Relaxed structures from a DFT study of these cases, among others:
- the reaction HfBr3* + F* + HBr(g) → HfBr4* + HF(g) at a top Hf atom (originally bonded to 6 F) on HfF4(100)
- the reaction HfBr4* → Hf vacancy + HfBr4(g) at a top Hf atom (originally bonded to 6 F) on HfF4(100)
- the reaction Hf* + 4 F* → Hf vacancy + HfF4(g) at a top Hf atom (originally bonded to 6 F) on HfF4(100)
- the reaction Hf* + 4 F* + 4 HBr(g) → Hf vacancy + HfBr4(g) + 4 HF(g) at a top Hf atom (originally bonded to 6 F) on HfF4(100)
- the etch reaction HfF4(s) + 4 HBr(g) → HfBr4(g) + 4 HF(g) of bulk HfF4 (C2/c)
- the reaction HfBr3* + F* + SiBr4(g) → HfBr4* + SiFBr3(g) at a top Hf atom (originally bonded to 6 F) on HfF4(100)
- the reaction Hf* + 4 F* + 4 SiBr4(g) → Hf vacancy + HfBr4(g) + 4 SiFBr3(g) at a top Hf atom (originally bonded to 6 F) on HfF4(100)
- a top Hf atom (originally bonded to 6 F) carrying 3 Br (the surface has 3 F fewer) on HfF4(100)

They can include metastable forms and reference structures, such as a clean host or a free molecule. Learned potentials proposed many of the starting structures, and made any amorphous part.

A slab (Br4F124Hf32), relaxed in r2SCAN+rVV10 with the first 54 atoms held:
160
Lattice="12.5099 0 0 -3.1301 12.1119 0 0 0 32.5" pbc="T T F"
F 6.862 3.337 6
F -0.847 4.198 6.009
F -0.958 9.393 6
F 3.844 10.254 6.009
F 12.185 1.041 6.611
F 3.534 3.062 6.595
F 4.365 7.097 6.611
F 8.224 9.118 6.595
F 9.27 5.714 6.898
F 1.45 11.769 6.898
F 7.005 0.626 7.086
F -0.815 6.682 7.086
F 9.272 3.13 7.294
F 1.452 9.186 7.294
Hf 7.364 2.529 7.61
Hf 10.753 4.718 7.566
Hf -0.456 8.585 7.61
Hf 2.933 10.774 7.566
F 1.586 2.205 8.095
F 6.276 8.261 8.095
F 4.196 5.037 8.199
F 8.885 11.093 8.199
F 5.468 2.561 8.308
F 10.158 8.617 8.308
F 11.482 2.902 8.389
F 3.661 8.958 8.389
Hf -0.117 1.059 8.47
Hf 3.429 3.119 8.461
Hf 4.573 7.115 8.47
Hf 8.118 9.175 8.461
F 7.421 4.031 8.985
F -0.319 5.206 9.028
F -0.399 10.087 8.985
F 4.371 11.262 9.028
F 1.973 4.347 9.243
F 6.662 10.404 9.243
F 10.512 0.708 9.254
F 3.602 1.217 9.28
F 8.157 1.512 9.276
F 6.129 6.044 9.302
F 2.691 6.764 9.254
F 8.292 7.274 9.28
F 0.337 7.568 9.277
F -1.691 12.1 9.302
F 9.638 5.04 9.384
F 1.818 11.096 9.384
F 0.243 1.979 10.409
F 4.248 3.604 10.396
Hf 7.881 5.522 10.368
Hf 1.084 5.927 10.354
F 4.932 8.034 10.41
F 8.938 9.661 10.396
Hf 0.06 11.578 10.368
Hf 5.774 11.983 10.354
F 7.184 0.275 11.449
F 6.298 4.597 11.419
F 2.792 5.41 11.397
F -0.682 6.385 11.384
F 5.293 10.237 11.439
F -1.544 10.662 11.419
F 7.437 11.433 11.433
F 4.655 0.402 11.516
F 2.276 0.927 11.482
F 9.485 1.526 11.484
F 8.697 3.924 11.462
F 0.601 4.222 11.482
F 9.353 6.419 11.524
F 6.971 6.973 11.532
F 0.832 9.954 11.451
F 1.601 7.548 11.553
F -0.034 0.386 12.317
Hf 0.916 2.269 12.327
F 2.775 3.081 12.298
Hf 4.382 4.43 12.288
Hf 5.589 8.342 12.339
Hf 9.054 10.475 12.324
F 4.695 6.449 12.363
F 7.465 9.121 12.388
F 5.16 2.589 12.693
F 3.6 8.617 12.727
F 9.871 8.604 12.73
F 11.441 2.581 12.772
F 7.566 2.056 13.015
F 2.546 10.808 12.992
Hf 5.945 0.737 13.135
Hf 9.432 2.841 13.113
Hf 10.7 6.754 13.099
F -0.254 8.138 13.137
F 10.346 4.756 13.167
Hf 1.619 8.958 13.151
F -0.069 5.763 13.829
F 1.647 1.15 13.903
F 8.048 4.19 13.945
F 3.144 4.824 13.935
F 5.676 4.795 13.94
F 5.527 9.732 13.932
F -2.176 10.789 13.907
F 9.657 0.901 13.967
F 0.992 3.544 14.025
F 8.707 6.638 13.975
F 0.256 10.31 13.957
F 7.828 10.921 14.014
F 4.129 0.506 14.082
F 1.964 7.093 14.084
F 6.292 7.313 14.069
F 4.306 11.878 14.162
F 6.11 1.806 14.96
Hf 7.198 5.696 14.996
F 10.028 3.11 15.05
Hf 1.485 5.272 15.095
F -1.642 7.336 15.055
F 2.312 9.396 15.092
Hf 6.069 11.327 15.147
Hf -0.74 11.731 15.085
F -0.263 4.45 16.017
F -1.172 9.849 16.046
F 0.653 -0.001 16.092
F 2.76 1.357 16.107
F 8.988 5.274 16.072
F 6.896 9.643 16.104
F 8.343 0.896 16.199
F 6.7 4.151 16.239
F 0.667 6.773 16.238
Br 4.091 6.26 16.296
F 4.511 10.533 16.347
F 0.818 11.296 16.328
F 2.178 3.935 16.494
F 7.463 12.034 16.456
F 7.23 7 16.56
F 6.037 0.26 16.941
Hf 6.864 2.156 16.918
F 9.477 8.399 16.884
F 11.34 2.236 17.042
Hf 10.464 4.089 16.968
Hf -0.898 8.033 16.973
F 4.844 2.739 17.14
Hf 2.5 10.352 17.055
F 8.683 3.077 17.329
F 0.888 9.004 17.279
F -1.575 6.126 17.375
Hf 7.689 8.626 17.792
F 3.393 8.691 17.756
Hf 12.055 0.404 17.913
Hf 2.972 2.433 17.909
F 1.012 1.91 18.138
F 5.784 8.374 18.309
F 8.052 10.501 18.324
F -2.142 11.493 18.61
F 3.567 0.827 18.67
F 6.794 1.964 18.777
F 10.659 4.041 18.827
F -1.22 8.385 18.775
F 2.308 10.736 18.87
Hf 4.078 7.167 18.988
Br 1.744 6.319 19.259
F 8.3 7.74 19.32
F 11.051 0.881 19.423
F 3.03 3.534 19.424
Br 5.716 5.341 19.448
Br 4.194 8.492 21.053

A slab (Br4F124Hf32), relaxed in r2SCAN+rVV10 with the first 54 atoms held:
160
Lattice="12.5099 0 0 -3.1301 12.1119 0 0 0 32.5" pbc="T T F"
F 6.862 3.337 6
F -0.847 4.198 6.009
F -0.958 9.393 6
F 3.844 10.254 6.009
F 12.185 1.041 6.611
F 3.534 3.062 6.595
F 4.365 7.097 6.611
F 8.224 9.118 6.595
F 9.27 5.714 6.898
F 1.45 11.769 6.898
F 7.005 0.626 7.086
F -0.815 6.682 7.086
F 9.272 3.13 7.294
F 1.452 9.186 7.294
Hf 7.364 2.529 7.61
Hf 10.753 4.718 7.566
Hf -0.456 8.585 7.61
Hf 2.933 10.774 7.566
F 1.586 2.205 8.095
F 6.276 8.261 8.095
F 4.196 5.037 8.199
F 8.885 11.093 8.199
F 5.468 2.561 8.308
F 10.158 8.617 8.308
F 11.482 2.902 8.389
F 3.661 8.958 8.389
Hf -0.117 1.059 8.47
Hf 3.429 3.119 8.461
Hf 4.573 7.115 8.47
Hf 8.118 9.175 8.461
F 7.421 4.031 8.985
F -0.319 5.206 9.028
F -0.399 10.087 8.985
F 4.371 11.262 9.028
F 1.973 4.347 9.243
F 6.662 10.404 9.243
F 10.512 0.708 9.254
F 3.602 1.217 9.28
F 8.157 1.512 9.276
F 6.129 6.044 9.302
F 2.691 6.764 9.254
F 8.292 7.274 9.28
F 0.337 7.568 9.277
F -1.691 12.1 9.302
F 9.638 5.04 9.384
F 1.818 11.096 9.384
F 0.243 1.979 10.409
F 4.248 3.604 10.396
Hf 7.881 5.522 10.368
Hf 1.084 5.927 10.354
F 4.932 8.034 10.41
F 8.938 9.661 10.396
Hf 0.06 11.578 10.368
Hf 5.774 11.983 10.354
F 6.288 4.605 11.45
F 2.789 5.413 11.408
F -0.674 6.354 11.388
F 0.833 9.969 11.446
F 5.296 10.247 11.438
F -1.536 10.647 11.418
F 7.452 11.447 11.407
F 7.179 0.291 11.451
F 4.678 0.436 11.478
F 2.284 0.905 11.516
F 9.446 1.534 11.496
F 8.671 3.923 11.472
F 0.606 4.215 11.475
F 9.351 6.415 11.529
F 6.974 6.969 11.537
F 1.624 7.572 11.501
F -0.016 0.381 12.32
Hf 0.912 2.274 12.347
F 2.776 3.074 12.296
Hf 4.372 4.44 12.32
Hf 5.598 8.333 12.33
Hf 9.065 10.472 12.302
F 4.691 6.457 12.369
F 7.465 9.124 12.366
F 3.607 8.631 12.697
F 9.854 8.603 12.731
F 5.145 2.611 12.778
F 11.417 2.572 12.752
F -0.267 8.133 13.036
F 2.514 10.808 12.998
Hf 5.927 0.73 13.107
F 7.532 2.081 13.074
Hf 9.418 2.868 13.125
Hf 10.711 6.753 13.107
Hf 1.62 8.918 13.108
F 10.334 4.752 13.151
F 9.636 0.943 13.942
F -0.145 5.779 13.922
F 5.537 9.723 13.906
F -2.175 10.775 13.924
F 7.819 10.967 13.925
F 4.054 0.462 13.98
F 1.613 1.142 13.965
F 0.961 3.538 14.003
F 8.067 4.209 14.012
F 3.156 4.816 13.954
F 5.672 4.881 14.027
F 8.712 6.635 14.005
F 1.911 7.099 14.035
F 0.264 10.206 14.006
F 6.27 7.327 14.098
F 4.322 11.862 14.089
F 6.033 1.643 15.02
F -1.672 7.443 15.033
F 2.413 9.352 15.05
F 10.089 3.126 15.084
Hf 7.227 5.755 15.073
Hf 6.076 11.345 15.055
Hf -0.708 11.69 15.061
Hf 1.506 5.258 15.192
F 7.039 9.742 15.983
F -1.155 9.875 16.112
F 10.683 0.087 16.19
F 8.321 0.828 16.191
F 2.881 1.221 16.154
F 6.69 4.1 16.221
F -0.241 4.396 16.159
F 8.966 5.295 16.163
F 2.932 6.001 16.208
F 0.54 6.822 16.236
F 4.558 10.47 16.245
F 0.968 11.221 16.221
F -2.4 12.084 16.189
F 2.129 3.653 16.451
F 7.181 7.142 16.562
Hf 6.844 2.095 16.924
F 9.446 8.24 16.926
Hf 2.602 10.198 16.936
Hf 10.439 4.1 17.009
Hf -0.938 8.031 16.986
F 6.089 0.129 17.097
F 4.835 2.679 17.187
F 11.315 2.205 17.284
F 8.672 3.009 17.275
F 3.474 8.382 17.295
F 0.928 9.029 17.317
F 10.925 6.111 17.411
Hf 11.898 0.285 17.837
Hf 7.763 8.996 17.814
Hf 2.946 2.349 17.916
F 9.395 10.445 18.01
F 1.125 1.391 18.201
F 5.812 8.664 18.288
F 7.15 10.926 18.274
Br 5.273 5.537 18.655
F 3.698 0.845 18.796
F 6.811 1.984 18.792
F -1.169 8.39 18.807
F 10.472 4.071 18.88
Hf 4.112 7.677 19.192
F 2.647 3.559 19.319
F 8.202 8.196 19.445
Br 3.06 10.339 19.474
F 11.538 0.675 19.629
Br 1.847 6.752 19.617
Br 5.005 8.063 21.455
